Relaxed structures: Si0.96875Ge0.03125/Si0.875Ge0.125 on Si(001)

Each layer is strained to the substrate's lattice, and an alloy is one quasirandom cell.

A superlattice of the two layers (Ge6Si90), relaxed in r2SCAN:
96
Lattice="7.682 0 0 0 7.682 0 0 0 32.7479" pbc="T T T"
Si 7.679 0.001 0.671
Si 7.681 3.841 0.673
Si 3.843 3.865 0.69
Si 3.844 7.658 0.689
Si 1.917 3.845 2.038
Si 5.765 3.845 2.041
Si 1.917 7.679 2.029
Si 5.765 7.679 2.041
Si 1.92 1.915 3.389
Si 5.762 1.921 3.398
Si 1.917 5.767 3.395
Si 5.765 5.762 3.404
Si 0.004 1.917 4.754
Si 3.837 1.917 4.754
Si 0.004 5.766 4.76
Si 3.837 5.766 4.755
Si 0.001 0.002 6.125
Si 3.84 0.001 6.123
Si 0.024 3.84 6.103
Si 3.817 3.841 6.102
Si 1.921 0 7.485
Si 5.761 0 7.486
Si 1.921 3.841 7.484
Ge 5.761 3.841 7.484
Si 1.92 1.92 8.846
Si 1.92 5.762 8.845
Si 5.762 1.897 8.867
Si 5.761 5.786 8.867
Si 0.004 1.917 10.214
Si 3.837 1.917 10.213
Si 0.004 5.766 10.214
Si 3.837 5.766 10.214
Si 0.005 0 11.578
Si 3.835 0.001 11.577
Si 0 3.841 11.57
Si 3.841 3.84 11.569
Si 1.921 0.001 12.941
Si 5.761 0.001 12.931
Si 1.921 3.84 12.932
Si 5.761 3.84 12.93
Si 1.922 1.922 14.298
Si 5.76 1.921 14.294
Si 1.923 5.76 14.293
Si 5.759 5.761 14.289
Si 7.68 5.762 15.643
Si 3.843 1.92 15.655
Si 7.68 1.92 15.653
Si 3.843 5.762 15.654
Si 3.844 3.842 17.012
Si 7.679 3.847 17.004
Si 3.842 7.681 17.014
Si 7.681 7.676 17.006
Si 1.917 3.847 18.358
Si 5.765 3.845 18.372
Si 1.917 7.676 18.367
Si 5.765 7.677 18.372
Si 1.897 1.926 19.704
Si 5.785 1.92 19.721
Si 1.92 5.756 19.734
Si 5.762 5.761 19.743
Si 0.01 1.924 21.094
Ge 3.832 1.924 21.096
Si 0.004 5.757 21.098
Si 3.837 5.756 21.105
Si 0.029 7.68 22.444
Si 0.005 3.842 22.465
Si 3.836 3.86 22.493
Si 3.812 7.661 22.472
Ge 5.769 0.017 23.825
Si 1.913 3.848 23.848
Si 5.769 3.824 23.827
Si 1.913 7.675 23.847
Si 1.897 1.921 25.196
Si 5.786 1.945 25.217
Ge 5.765 5.735 25.247
Si 1.916 5.761 25.223
Si 0.006 1.925 26.589
Ge 3.836 1.925 26.591
Si 0.029 5.758 26.613
Si 3.811 5.758 26.616
Si 0.005 0.001 27.955
Si 0.01 3.841 27.963
Si 3.831 3.861 27.99
Si 3.836 7.663 27.982
Si 1.912 3.844 29.342
Si 5.77 3.849 29.323
Si 1.912 7.679 29.332
Si 5.77 7.674 29.322
Si 1.895 1.919 30.682
Si 5.787 1.921 30.667
Si 1.914 5.763 30.703
Si 5.768 5.762 30.697
Ge 3.845 1.92 32.055
Si 7.678 1.921 32.057
Si 3.843 5.762 32.056
Si 7.68 5.762 32.064
